Relaxed structures: Mg2MoN2Cl

In Mg2MoN2Cl, every Cl atom was replaced by F, Br or I. Each began in the structure of Mg2MoN2Cl, and the atoms and the lattice relaxed within its symmetry.

Mg2MoN2Br (P-6m2), held on the lattice of Mg2MoN2Cl, relaxed in PBEsol (Quantum ESPRESSO):
{"group": "P-6m2", "cell": {"a": 3.061, "c": 9.636}, "sites": [["Br", "1a", 0, 0, 0], ["Mg", "2g", 0, 0, 0.2523], ["Mo", "1f", "2/3", "1/3", 0.5], ["N", "2h", "1/3", "2/3", 0.3678]]}
